Relaxed surfaces of SiTi15O32 (I-4m2)

Miller indices refer to the conventional cell with roughly a = 7.5 Å, c = 19.1 Å. A slab's termination, or an adsorbate's site, needn't be the most stable one. Unless it was free, the lattice is the bulk crystal's, which may come from another functional.

A (101) slab (64 O, 2 Si and 30 Ti atoms), relaxed in r2SCAN+U with the first 48 atoms held:
96
Lattice="7.5281 0 0 -3.764 10.2732 0 0 0 27.6551" pbc="T T F"
O -1.879 9.421 9.65
O 1.879 9.421 9.65
O 0 4.283 9.665
O 3.764 4.381 9.703
Ti 1.896 1.005 10.381
Ti 5.632 1.005 10.381
Ti 0 6.136 10.394
Ti 3.764 6.19 10.415
O 0 1.383 10.538
O -1.877 6.527 10.548
O 1.877 6.527 10.548
O 3.764 1.407 10.563
O 1.896 2.857 11.122
O 5.632 2.857 11.122
O 0 7.989 11.124
O 3.764 8.014 11.134
Ti 0 3.214 11.258
Ti 3.764 3.298 11.309
Ti -1.874 8.371 11.274
Ti 1.874 8.371 11.274
O 0 5.057 11.987
O -1.875 10.202 11.995
O 1.875 10.202 11.995
O 3.764 5.133 12.103
O 0 2.879 13.157
O 3.764 3.104 13.246
O -1.879 8.032 13.179
O 1.879 8.032 13.179
Ti 0 4.703 13.875
Si 3.764 4.757 13.896
Ti -1.868 9.888 13.91
Ti 1.868 9.888 13.91
O 1.957 5.043 14.009
O 5.571 5.043 14.009
O 3.764 0.034 14.051
O -3.764 10.272 14.053
O 3.764 6.409 14.547
O 1.896 1.475 14.63
O 5.632 1.475 14.63
O 0 6.512 14.588
Ti -1.891 6.902 14.741
Ti 1.891 6.902 14.741
Ti 0 1.829 14.775
Ti 3.764 1.926 14.794
O 0 3.675 15.498
O 3.764 3.809 15.465
O -1.889 8.793 15.486
O 1.889 8.793 15.486
O 0.003 5.746 6.15
O 1.853 0.616 6.18
O 5.678 0.617 6.18
O 3.763 6.022 6.299
O 3.764 2.829 6.719
O -0.001 2.784 6.793
Ti 1.908 2.269 6.948
Ti 5.62 2.268 6.947
Ti 0.001 7.339 6.947
O -1.979 7.841 6.908
O 1.977 7.839 6.911
Si 3.763 7.479 7.151
O 3.763 9.169 7.537
O 0.001 9.308 7.469
O 1.897 4.223 7.581
O 5.634 4.224 7.581
Ti 3.762 4.739 7.627
Ti -1.865 9.712 7.627
Ti 1.864 9.713 7.629
Ti -0.003 4.58 7.651
O 1.912 1.354 8.491
O 5.613 1.353 8.491
O -0.002 6.471 8.495
O 3.764 6.61 8.559
O -1.886 6.619 16.647
O 1.884 6.619 16.647
O 0 1.486 16.675
O 3.765 1.57 16.66
Ti 0.001 3.381 17.531
Ti 3.765 3.435 17.501
Ti -1.877 8.531 17.5
Ti 1.873 8.531 17.501
O -0.001 8.947 17.532
O 1.877 3.793 17.577
O 5.649 3.793 17.576
O 3.764 8.928 17.572
Ti -0.001 0.593 18.225
Ti 3.762 0.635 18.21
Ti -1.878 5.742 18.211
Ti 1.872 5.742 18.211
O 1.892 0.075 18.391
O 5.637 0.074 18.392
O 0 5.204 18.406
O 3.764 5.223 18.402
O -0.001 2.227 19.005
O 3.763 2.251 18.988
O -1.863 7.376 18.978
O 1.861 7.377 18.979

A (101) slab with H2O added as an adsorbate (2 H, 65 O, 2 Si and 30 Ti atoms), relaxed in r2SCAN+U with the first 28 atoms held:
99
Lattice="7.5281 0 0 -3.764 10.2732 0 0 0 27.6551" pbc="T T F"
O -0.001 2.227 6.15
O 3.763 2.251 6.167
O -1.863 7.376 6.177
O 1.861 7.377 6.176
O 0 5.204 6.749
O 1.892 0.075 6.764
O 5.637 0.074 6.763
O 3.764 5.223 6.753
Ti -0.001 0.593 6.93
Ti 3.762 0.635 6.944
Ti -1.878 5.742 6.944
Ti 1.872 5.742 6.944
Ti 0.001 3.381 7.624
O 1.877 3.793 7.578
O 5.649 3.793 7.579
O -0.001 8.947 7.623
O 3.764 8.928 7.583
Ti 3.765 3.435 7.654
Ti -1.877 8.531 7.655
Ti 1.873 8.531 7.654
O 0 1.486 8.48
O 3.765 1.57 8.495
O -1.886 6.619 8.508
O 1.884 6.619 8.508
O 0 3.675 9.657
O 3.764 3.809 9.69
O -1.889 8.793 9.669
O 1.889 8.793 9.669
Ti -0.008 1.889 10.445
Ti 3.762 1.965 10.407
O 1.895 1.512 10.533
O 5.633 1.513 10.536
Ti -1.887 6.959 10.482
Ti 1.895 6.998 10.472
O 3.76 6.453 10.593
O 0.008 6.558 10.579
O -0.001 0.025 11.089
O 3.762 0.059 11.116
O 1.962 5.066 11.14
O 5.568 5.083 11.13
Ti 0.036 4.719 11.214
Si 3.771 4.787 11.205
Ti -1.872 9.895 11.186
Ti 1.873 9.908 11.239
O 3.774 3.155 11.931
O -0.003 2.921 12.023
O -1.885 8.076 12.005
O 1.898 8.081 12.006
O 3.772 5.213 13.013
O 1.862 0.003 13.139
O -0.006 5.119 13.143
O 5.657 0.011 13.165
Ti 3.766 3.346 13.857
O 1.889 2.962 14.03
Ti -0.016 3.329 13.968
O 0.008 8.099 14.026
Ti -1.856 8.487 13.958
Ti 1.874 8.542 13.962
O 5.635 2.975 14.07
O 3.771 8.134 14.064
O 3.762 1.497 14.541
O 1.881 6.605 14.545
O -0.005 1.475 14.636
Ti 3.758 6.263 14.582
O -1.87 6.615 14.57
Ti 1.885 1.073 14.674
Ti 0.02 6.202 14.656
Ti 5.635 1.105 14.854
O -0.002 4.436 15.53
O 3.758 4.477 15.458
O -1.808 9.577 15.531
O 1.831 9.559 15.551
O 1.895 1.505 16.601
O 0.037 6.661 16.585
O 3.752 6.702 16.576
O 5.619 1.486 16.7
Ti 3.758 4.814 17.326
Ti -0.024 4.803 17.527
O 3.777 9.4 17.536
O 1.9 4.501 17.583
O 5.605 4.478 17.611
Ti -1.843 9.935 17.551
Ti 1.891 10.018 17.583
O 0.019 9.527 17.763
Si 3.783 7.715 17.89
Ti 1.877 2.473 18.104
Ti 0.095 7.566 18.096
O 3.72 3.007 18.218
O -1.987 8.037 18.162
O 2.033 8 18.179
O 0.023 3.003 18.258
Ti 5.614 2.573 18.55
O 3.817 6.315 18.946
O 1.84 0.858 18.96
O -0.03 6.005 18.978
O 5.745 0.79 19.054
H 4.64 6.214 19.443
O 5.567 3.234 20.247
H 5.861 2.716 21.001

A (101) slab with H2O added as an adsorbate (2 H, 65 O, 2 Si and 30 Ti atoms), relaxed in r2SCAN+U with the first 28 atoms held:
99
Lattice="7.5281 0 0 -3.764 10.2732 0 0 0 27.6551" pbc="T T F"
O 1.853 0.616 6.18
O 5.678 0.617 6.18
O 0.003 5.746 6.15
O 3.763 6.022 6.299
O 3.764 2.829 6.719
O -0.001 2.784 6.793
Ti 1.908 2.269 6.949
Ti 5.62 2.268 6.947
Ti 0.001 7.339 6.948
O -1.979 7.841 6.909
O 1.977 7.839 6.911
Si 3.763 7.479 7.151
O 3.763 9.169 7.537
O 0.001 9.308 7.469
O 1.897 4.223 7.581
O 5.634 4.224 7.581
Ti 3.762 4.739 7.627
Ti -1.865 9.712 7.627
Ti 1.864 9.713 7.629
Ti -0.003 4.58 7.651
O 1.912 1.354 8.492
O 5.613 1.353 8.492
O -0.002 6.471 8.495
O 3.764 6.61 8.559
O 0 4.283 9.665
O 3.764 4.381 9.703
O -1.879 9.421 9.65
O 1.879 9.421 9.65
Ti 1.895 0.947 10.456
Ti 5.635 0.947 10.456
O -0.002 1.347 10.526
Ti 0 6.07 10.472
Ti 3.764 6.111 10.49
O 3.762 1.368 10.58
O -1.874 6.484 10.575
O 1.871 6.484 10.574
O 1.889 2.824 11.128
O 5.637 2.823 11.128
O -0.001 7.964 11.108
O 3.763 7.99 11.138
Ti -0.003 3.207 11.216
Ti -1.881 8.349 11.214
Ti 1.874 8.348 11.213
Ti 3.76 3.268 11.267
O -0.004 5.01 12.017
O -1.878 10.162 12.018
O 1.869 10.162 12.019
O 3.761 5.078 12.13
O -1.871 7.96 13.15
O 0 2.813 13.155
O 3.763 3.026 13.231
O 1.873 7.96 13.15
Si 3.761 4.645 13.933
Ti -0.004 4.593 13.972
O 1.953 4.943 14.022
O 5.569 4.943 14.022
Ti -1.87 9.786 13.969
Ti 1.867 9.786 13.968
O -0.002 10.183 14.091
O 3.76 10.189 14.054
O 3.762 6.321 14.53
O 1.893 1.388 14.622
O 5.632 1.388 14.627
O -0.001 6.439 14.576
Ti -1.902 6.844 14.649
Ti 1.893 6.843 14.646
Ti -0.004 1.774 14.713
Ti 3.759 1.858 14.778
O -0.005 3.558 15.548
O 3.76 3.687 15.483
O 1.941 8.65 15.491
O -1.952 8.651 15.49
O 0.006 1.361 16.645
O -1.886 6.48 16.609
O 1.889 6.479 16.61
O 3.759 1.442 16.677
O -0.006 8.807 17.421
Ti 3.761 3.241 17.537
Ti -1.867 8.373 17.478
Ti 1.863 8.376 17.475
Ti -0.003 3.218 17.595
O 1.879 3.642 17.612
O 5.642 3.639 17.61
O 3.761 8.749 17.574
Ti -0.003 0.423 18.154
Ti -1.882 5.597 18.157
Ti 1.878 5.597 18.156
Ti 3.761 0.449 18.299
O -1.892 10.187 18.346
O 1.886 10.188 18.332
O -0.002 5.057 18.388
O 3.762 5.105 18.382
O -0.009 2.038 19.012
O 3.761 2.093 19.021
O -1.805 7.24 18.97
O 1.79 7.244 18.969
H 0.739 8.847 20.128
H -0.785 8.929 20.186
O 0.009 9.487 20.176

A (101) slab with H2O added as an adsorbate (2 H, 65 O, 2 Si and 30 Ti atoms), relaxed in r2SCAN+U with the first 28 atoms held:
99
Lattice="7.5281 0 0 -3.764 10.2732 0 0 0 27.6551" pbc="T T F"
O 1.853 0.616 6.18
O 5.678 0.617 6.18
O 0.003 5.746 6.15
O 3.763 6.022 6.299
O 3.764 2.829 6.719
O -0.001 2.784 6.793
Ti 1.908 2.269 6.949
Ti 5.62 2.268 6.947
Ti 0.001 7.339 6.948
O -1.979 7.841 6.909
O 1.977 7.839 6.911
Si 3.763 7.479 7.151
O 3.763 9.169 7.537
O 0.001 9.308 7.469
O 1.897 4.223 7.581
O 5.634 4.224 7.581
Ti 3.762 4.739 7.627
Ti -1.865 9.712 7.627
Ti 1.864 9.713 7.629
Ti -0.003 4.58 7.651
O 1.912 1.354 8.492
O 5.613 1.353 8.492
O -0.002 6.471 8.495
O 3.764 6.61 8.559
O 0 4.283 9.665
O 3.764 4.381 9.703
O -1.879 9.421 9.65
O 1.879 9.421 9.65
Ti 1.891 0.947 10.455
Ti 5.638 0.948 10.455
O -0.002 1.351 10.521
Ti 0 6.058 10.469
Ti 3.764 6.12 10.494
O 3.762 1.368 10.583
O -1.871 6.483 10.575
O 1.867 6.483 10.574
O 1.888 2.825 11.131
O 5.638 2.824 11.131
O -0.001 7.965 11.115
O 3.763 7.988 11.128
Ti -0.004 3.202 11.239
Ti 3.76 3.274 11.246
Ti -1.878 8.348 11.212
Ti 1.871 8.348 11.212
O -0.004 5.001 12.021
O -1.897 10.164 12.017
O 1.889 10.163 12.017
O 3.76 5.089 12.129
O -1.887 7.963 13.147
O 1.888 7.963 13.146
O 0 2.799 13.181
O 3.763 3.039 13.215
Si 3.763 4.661 13.935
Ti 0.001 4.565 13.972
O 1.955 4.942 14.022
O 5.567 4.943 14.022
Ti -1.876 9.788 13.965
Ti 1.873 9.789 13.965
O -0.003 10.215 14.04
O 3.761 10.171 14.105
O 3.761 6.329 14.546
O -0.001 6.434 14.545
O 1.887 1.39 14.631
O 5.637 1.39 14.631
Ti -1.887 6.841 14.641
Ti 1.881 6.843 14.642
Ti 3.759 1.865 14.704
Ti -0.005 1.762 14.802
O 3.761 3.69 15.472
O -1.881 8.654 15.486
O 1.871 8.654 15.486
O -0.005 3.556 15.569
O 3.762 1.446 16.604
O -1.846 6.482 16.606
O 1.843 6.481 16.606
O -0.001 1.36 16.734
Ti 3.761 3.275 17.52
Ti -1.887 8.38 17.47
Ti 1.883 8.379 17.47
O -0.004 8.775 17.508
O 3.76 8.796 17.457
Ti -0.003 3.184 17.619
O 1.867 3.639 17.617
O 5.652 3.64 17.619
Ti 3.759 0.475 18.123
Ti -1.872 5.601 18.152
Ti 1.864 5.599 18.152
Ti -0.005 0.4 18.338
O 3.76 5.089 18.343
O -1.857 10.186 18.349
O -0.004 5.083 18.415
O 1.851 10.185 18.35
O 3.759 2.074 18.961
O -1.95 7.247 18.965
O 1.938 7.245 18.966
O -0.006 2.058 19.082
H -3.009 8.794 20.143
H 2.996 8.797 20.137
O 3.758 9.397 20.185

A (101) slab (64 O, 2 Si and 30 Ti atoms), relaxed in r2SCAN+U with the first 28 atoms held:
96
Lattice="7.5281 0 0 -3.764 10.2732 0 0 0 27.6551" pbc="T T F"
O 1.853 0.616 6.18
O 5.678 0.617 6.18
O 0.003 5.746 6.15
O 3.763 6.022 6.299
O 3.764 2.829 6.719
O -0.001 2.784 6.793
Ti 1.908 2.269 6.949
Ti 5.62 2.268 6.947
Ti 0.001 7.339 6.948
O -1.979 7.841 6.909
O 1.977 7.839 6.911
Si 3.763 7.479 7.151
O 3.763 9.169 7.537
O 0.001 9.308 7.469
O 1.897 4.223 7.581
O 5.634 4.224 7.581
Ti 3.762 4.739 7.627
Ti -1.865 9.712 7.627
Ti 1.864 9.713 7.629
Ti -0.003 4.58 7.651
O 1.912 1.354 8.492
O 5.613 1.353 8.492
O -0.002 6.471 8.495
O 3.764 6.61 8.559
O 0 4.283 9.665
O 3.764 4.381 9.703
O -1.879 9.421 9.65
O 1.879 9.421 9.65
Ti 1.893 0.94 10.461
Ti 5.636 0.94 10.461
O -0.002 1.342 10.525
Ti 0 6.07 10.473
Ti 3.764 6.12 10.495
O 3.762 1.363 10.584
O -1.873 6.487 10.576
O 1.869 6.487 10.575
O 1.889 2.823 11.118
O 5.637 2.823 11.119
O -0.001 7.965 11.121
O 3.763 7.99 11.143
Ti -0.004 3.202 11.208
Ti 3.76 3.269 11.238
Ti -1.879 8.354 11.22
Ti 1.873 8.354 11.22
O -0.004 5.005 12.017
O -1.885 10.155 12.023
O 1.877 10.155 12.023
O 3.76 5.085 12.128
O 0.001 2.803 13.143
O 3.763 3.03 13.202
O -1.878 7.951 13.165
O 1.879 7.951 13.165
Si 3.763 4.65 13.926
Ti 0.002 4.582 13.963
O 1.954 4.936 14.02
O 5.567 4.938 14.02
Ti -1.874 9.752 13.995
Ti 1.871 9.753 13.995
O -0.003 10.167 14.077
O 3.761 10.151 14.082
O 3.761 6.314 14.549
O 1.89 1.38 14.59
O 5.634 1.38 14.589
O -0.001 6.424 14.577
Ti -0.004 1.759 14.698
Ti 3.759 1.847 14.686
Ti -1.896 6.832 14.668
Ti 1.89 6.835 14.669
O -0.005 3.528 15.535
O 3.761 3.662 15.458
O -1.92 8.636 15.526
O 1.911 8.636 15.526
O -0.001 1.314 16.639
O 3.762 1.401 16.588
O -1.869 6.445 16.62
O 1.867 6.445 16.621
Ti 3.762 3.222 17.501
O -0.004 8.727 17.544
Ti -0.002 3.163 17.581
O 1.873 3.579 17.577
O 5.647 3.579 17.577
Ti -1.876 8.308 17.554
Ti 1.871 8.308 17.556
O 3.76 8.706 17.613
Ti 3.76 0.434 18.115
Ti -0.004 0.383 18.156
Ti -1.877 5.528 18.15
Ti 1.871 5.528 18.151
O 3.762 5.027 18.348
O -1.871 10.158 18.338
O 1.866 10.158 18.339
O -0.002 4.998 18.385
O 3.759 2.03 18.95
O -0.005 1.995 19.007
O -1.867 7.144 18.988
O 1.857 7.144 18.989

A (101) slab with NH3 added as an adsorbate (3 H, 1 N, 64 O, 2 Si and 30 Ti atoms), relaxed in r2SCAN+U with the first 28 atoms held:
100
Lattice="7.5281 0 0 -3.764 10.2732 0 0 0 27.6551" pbc="T T F"
O -0.001 2.227 6.15
O 3.763 2.251 6.167
O -1.863 7.376 6.177
O 1.861 7.377 6.176
O 0 5.204 6.749
O 1.892 0.075 6.764
O 5.637 0.074 6.763
O 3.764 5.223 6.753
Ti -0.001 0.593 6.93
Ti 3.762 0.635 6.944
Ti -1.878 5.742 6.944
Ti 1.872 5.742 6.944
Ti 0.001 3.381 7.624
O 1.877 3.793 7.578
O 5.649 3.793 7.579
O -0.001 8.947 7.623
O 3.764 8.928 7.583
Ti 3.765 3.435 7.654
Ti -1.877 8.531 7.655
Ti 1.873 8.531 7.654
O 0 1.486 8.48
O 3.765 1.57 8.495
O -1.886 6.619 8.508
O 1.884 6.619 8.508
O 0 3.675 9.657
O 3.764 3.809 9.69
O -1.889 8.793 9.669
O 1.889 8.793 9.669
Ti -0.004 1.885 10.442
Ti 3.763 1.974 10.419
O 1.895 1.508 10.531
O 5.636 1.508 10.533
Ti -1.891 6.963 10.482
Ti 1.894 6.982 10.478
O 3.761 6.451 10.597
O 0.005 6.558 10.575
O -0.001 0.022 11.092
O 3.765 0.057 11.122
O 1.957 5.072 11.134
O 5.571 5.08 11.129
Ti 0.017 4.72 11.209
Si 3.768 4.78 11.213
Ti -1.867 9.895 11.188
Ti 1.872 9.899 11.213
O 3.772 3.153 11.933
O -0.001 2.919 12.02
O -1.88 8.077 12.005
O 1.886 8.085 12.009
O 3.766 5.211 13.001
O 1.863 0.005 13.142
O -0.005 5.121 13.136
O 5.663 0.015 13.168
Ti 3.765 3.384 13.899
O 1.889 2.957 14.029
Ti -0.007 3.327 13.956
O 0.003 8.112 14.049
Ti -1.879 8.486 13.963
Ti 1.879 8.515 13.969
O 5.642 2.967 14.06
O 3.764 8.141 14.052
O 3.768 1.495 14.537
O -1.872 6.611 14.545
O 1.874 6.611 14.536
Ti 0.009 6.208 14.644
Ti 3.76 6.231 14.604
Ti 1.896 1.074 14.672
O -0.001 1.48 14.656
Ti 5.635 1.086 14.759
O 3.756 4.503 15.446
O 0.011 4.437 15.513
O -1.845 9.578 15.541
O 1.846 9.577 15.56
O 3.758 6.753 16.53
O 1.958 1.508 16.606
O 0.013 6.646 16.588
O 5.59 1.506 16.686
O 1.9 4.447 17.549
O 5.626 4.418 17.538
Ti -0.006 4.778 17.487
Ti 3.763 4.948 17.507
O 3.76 9.369 17.602
Ti -1.865 9.92 17.559
Ti 1.868 9.954 17.587
O 0.002 9.51 17.756
Si 3.76 7.663 17.919
Ti 1.91 2.474 18.098
Ti 0.017 7.536 18.109
O -1.979 8.022 18.171
O 1.981 8.009 18.188
Ti 5.609 2.506 18.279
O 0.026 2.978 18.269
O 3.74 3.031 18.391
O 3.781 6.231 18.827
O 5.7 0.817 19.028
O 1.824 0.851 18.962
O -0.037 5.95 18.977
N 5.775 3.437 20.339
H -1.343 4.366 20.264
H 4.878 3.529 20.801
H 6.376 2.869 20.924

A (101) slab with NH3 added as an adsorbate (3 H, 1 N, 64 O, 2 Si and 30 Ti atoms), relaxed in r2SCAN+U with the first 28 atoms held:
100
Lattice="7.5281 0 0 -3.764 10.2732 0 0 0 27.6551" pbc="T T F"
O 1.853 0.616 6.18
O 5.678 0.617 6.18
O 0.003 5.746 6.15
O 3.763 6.022 6.299
O 3.764 2.829 6.719
O -0.001 2.784 6.793
Ti 1.908 2.269 6.949
Ti 5.62 2.268 6.947
Ti 0.001 7.339 6.948
O -1.979 7.841 6.909
O 1.977 7.839 6.911
Si 3.763 7.479 7.151
O 3.763 9.169 7.537
O 0.001 9.308 7.469
O 1.897 4.223 7.581
O 5.634 4.224 7.581
Ti 3.762 4.739 7.627
Ti -1.865 9.712 7.627
Ti 1.864 9.713 7.629
Ti -0.003 4.58 7.651
O 1.912 1.354 8.492
O 5.613 1.353 8.492
O -0.002 6.471 8.495
O 3.764 6.61 8.559
O 0 4.283 9.665
O 3.764 4.381 9.703
O -1.879 9.421 9.65
O 1.879 9.421 9.65
Ti 1.893 0.94 10.461
Ti 5.635 0.929 10.457
O -0.004 1.34 10.524
Ti 0.002 6.076 10.469
Ti 3.764 6.123 10.494
O 3.763 1.362 10.584
O -1.873 6.49 10.575
O 1.869 6.49 10.573
O 1.889 2.822 11.11
O 5.636 2.823 11.117
O -0.001 7.967 11.125
Ti -0.009 3.196 11.2
Ti 3.76 3.266 11.232
O 3.763 7.991 11.152
Ti -1.878 8.358 11.222
Ti 1.874 8.351 11.246
O 0.001 5.01 12.014
O -1.885 10.158 12.022
O 1.876 10.152 12.024
O 3.753 5.092 12.127
O 0.011 2.809 13.131
O 3.759 3.038 13.194
O 1.873 7.948 13.191
O -1.871 7.956 13.169
Ti 0.019 4.599 13.942
Si 3.763 4.663 13.913
O 1.954 4.939 14.033
O 5.568 4.956 14.006
Ti 1.87 9.736 13.998
Ti -1.875 9.757 14.001
O 3.758 10.15 14.077
O -0.002 10.17 14.076
O 1.889 1.384 14.588
O 5.633 1.388 14.563
O 3.758 6.32 14.555
O 0.004 6.424 14.601
Ti -0.013 1.759 14.674
Ti 3.764 1.842 14.666
Ti -1.895 6.834 14.664
Ti 1.893 6.834 14.751
O 3.775 3.67 15.442
O -0.02 3.528 15.513
O -1.92 8.655 15.532
O 1.911 8.655 15.549
O -0.025 1.324 16.622
O 3.78 1.416 16.573
O -1.881 6.476 16.607
O 1.882 6.474 16.684
Ti 3.751 3.251 17.446
Ti -0.003 3.193 17.515
O 1.87 3.62 17.509
O 5.645 3.579 17.56
Ti -1.876 8.332 17.56
Ti 1.872 8.296 17.579
O 0.002 8.747 17.57
O 3.758 8.729 17.644
Ti -0.008 0.413 18.148
Ti 3.77 0.464 18.107
Ti -1.879 5.54 18.117
O -0.026 5.014 18.345
O 3.783 5.039 18.324
Ti 1.871 5.51 18.295
O -1.87 10.18 18.331
O 1.868 10.198 18.362
O 3.711 2.07 18.938
O 0.059 2.044 18.992
O -1.863 7.147 18.985
O 1.849 7.172 19.048
H 1.452 3.543 20.212
N 1.86 4.471 20.315
H 2.794 4.342 20.683
H 1.31 4.993 20.986

A (101) slab with NH3 added as an adsorbate (3 H, 1 N, 64 O, 2 Si and 30 Ti atoms), relaxed in r2SCAN+U with the first 28 atoms held:
100
Lattice="7.5281 0 0 -3.764 10.2732 0 0 0 27.6551" pbc="T T F"
O -0.001 2.227 6.15
O 3.763 2.251 6.167
O -1.863 7.376 6.177
O 1.861 7.377 6.176
O 0 5.204 6.749
O 1.892 0.075 6.764
O 5.637 0.074 6.763
O 3.764 5.223 6.753
Ti -0.001 0.593 6.93
Ti 3.762 0.635 6.944
Ti -1.878 5.742 6.944
Ti 1.872 5.742 6.944
Ti 0.001 3.381 7.624
O 1.877 3.793 7.578
O 5.649 3.793 7.579
O -0.001 8.947 7.623
O 3.764 8.928 7.583
Ti 3.765 3.435 7.654
Ti -1.877 8.531 7.655
Ti 1.873 8.531 7.654
O 0 1.486 8.48
O 3.765 1.57 8.495
O -1.886 6.619 8.508
O 1.884 6.619 8.508
O 0 3.675 9.657
O 3.764 3.809 9.69
O -1.889 8.793 9.669
O 1.889 8.793 9.669
Ti -0.001 1.9 10.442
Ti 3.763 1.98 10.42
O 1.894 1.514 10.532
O 5.637 1.514 10.533
Ti -1.889 6.962 10.479
Ti 1.889 6.964 10.478
O 3.764 6.446 10.602
O 0.002 6.552 10.574
O 0 0.024 11.081
O 3.764 0.06 11.101
O 1.957 5.074 11.143
O 5.571 5.076 11.143
Ti 0.005 4.715 11.24
Si 3.766 4.779 11.223
Ti -1.869 9.904 11.181
Ti 1.873 9.905 11.18
O 3.767 3.156 11.936
O 0.004 2.929 12.024
O -1.871 8.074 12.003
O 1.877 8.074 12.003
O 3.763 5.212 13.02
O 1.873 0.002 13.125
O 5.654 0.002 13.124
O 0 5.134 13.174
Ti 3.763 3.392 13.911
Ti -1.876 8.473 13.943
Ti 1.877 8.472 13.941
O 1.889 2.973 14.04
O 5.643 2.973 14.039
Ti 0 3.363 13.981
O 3.766 8.118 14.035
O 0.003 8.103 14.073
O 3.765 1.493 14.516
Ti 5.645 1.079 14.649
O 0.001 1.474 14.601
Ti 3.768 6.222 14.636
O -1.87 6.611 14.577
O 1.873 6.612 14.582
Ti 1.889 1.077 14.651
Ti 0.003 6.21 14.749
O 3.767 4.49 15.472
O -1.868 9.589 15.511
O 1.875 9.59 15.51
O 0.003 4.418 15.557
O 1.916 1.522 16.598
O 5.618 1.522 16.599
O 3.771 6.74 16.552
O -0.004 6.627 16.672
Ti -1.859 9.91 17.505
Ti 1.862 9.905 17.496
O 1.899 4.426 17.61
O 5.631 4.424 17.611
Ti -0.002 4.809 17.569
Ti 3.764 4.942 17.562
O 3.768 9.367 17.551
O 0.002 9.49 17.596
Si 3.767 7.67 17.926
Ti 5.623 2.449 18.119
Ti 1.907 2.453 18.117
O -1.993 8.034 18.206
O 1.996 8.032 18.191
O -0.001 2.947 18.325
Ti 0 7.567 18.266
O 3.764 3 18.382
O 1.882 0.806 18.948
O 5.639 0.798 18.95
O 3.764 6.247 18.852
O 0.003 5.938 19.047
N 0.054 8.549 20.306
H 0.522 9.451 20.26
H -0.882 8.709 20.659
H 0.55 7.963 20.967

A (101) slab with NH3 added as an adsorbate (3 H, 1 N, 64 O, 2 Si and 30 Ti atoms), relaxed in r2SCAN+U with the first 28 atoms held:
100
Lattice="7.5281 0 0 -3.764 10.2732 0 0 0 27.6551" pbc="T T F"
O 1.853 0.616 6.18
O 5.678 0.617 6.18
O 0.003 5.746 6.15
O 3.763 6.022 6.299
O 3.764 2.829 6.719
O -0.001 2.784 6.793
Ti 1.908 2.269 6.949
Ti 5.62 2.268 6.947
Ti 0.001 7.339 6.948
O -1.979 7.841 6.909
O 1.977 7.839 6.911
Si 3.763 7.479 7.151
O 3.763 9.169 7.537
O 0.001 9.308 7.469
O 1.897 4.223 7.581
O 5.634 4.224 7.581
Ti 3.762 4.739 7.627
Ti -1.865 9.712 7.627
Ti 1.864 9.713 7.629
Ti -0.003 4.58 7.651
O 1.912 1.354 8.492
O 5.613 1.353 8.492
O -0.002 6.471 8.495
O 3.764 6.61 8.559
O 0 4.283 9.665
O 3.764 4.381 9.703
O -1.879 9.421 9.65
O 1.879 9.421 9.65
Ti 1.89 0.945 10.457
Ti 5.638 0.945 10.458
O -0.002 1.347 10.524
Ti 0 6.06 10.469
Ti 3.764 6.122 10.495
O 3.761 1.367 10.582
O -1.872 6.485 10.575
O 1.867 6.485 10.574
O 1.888 2.824 11.126
O 5.637 2.823 11.128
O -0.001 7.966 11.116
O 3.763 7.989 11.134
Ti -0.004 3.201 11.235
Ti 3.76 3.272 11.24
Ti -1.877 8.35 11.214
Ti 1.871 8.351 11.215
O -0.005 5.003 12.019
O -1.893 10.161 12.02
O 1.884 10.161 12.02
O 3.759 5.089 12.127
O 0.003 2.801 13.173
O 3.762 3.038 13.207
O -1.882 7.96 13.152
O 1.883 7.961 13.153
Si 3.761 4.659 13.929
Ti 0.001 4.566 13.968
O 1.954 4.94 14.019
O 5.566 4.942 14.018
Ti -1.877 9.777 13.974
Ti 1.874 9.775 13.978
O -0.004 10.196 14.056
O 3.761 10.163 14.1
O 3.761 6.325 14.543
O 1.887 1.386 14.617
O 5.636 1.387 14.611
O -0.001 6.432 14.555
Ti -1.89 6.835 14.645
Ti 1.882 6.84 14.648
Ti 3.759 1.859 14.686
Ti -0.005 1.757 14.787
O 3.759 3.682 15.465
O -1.903 8.645 15.502
O 1.891 8.646 15.504
O -0.007 3.552 15.56
O 3.769 1.437 16.585
O -1.853 6.463 16.606
O 1.853 6.463 16.606
O -0.005 1.348 16.708
Ti 3.761 3.252 17.506
Ti -1.88 8.348 17.491
Ti 1.879 8.341 17.506
O -0.003 8.742 17.519
O 3.759 8.756 17.539
Ti -0.005 3.16 17.603
O 1.868 3.608 17.605
O 5.647 3.611 17.607
Ti 3.761 0.456 18.093
Ti -1.873 5.567 18.143
Ti 1.862 5.563 18.142
Ti -0.007 0.373 18.311
O 3.759 5.059 18.346
O -1.849 10.176 18.314
O 1.846 10.171 18.334
O -0.006 5.046 18.404
O 3.756 2.044 18.953
O -1.921 7.201 18.973
O 1.894 7.192 18.975
O -0.006 2.04 19.069
H -3.184 8.739 20.229
N 3.82 9.607 20.327
H 2.892 9.362 20.653
H -3.257 10.175 21.035
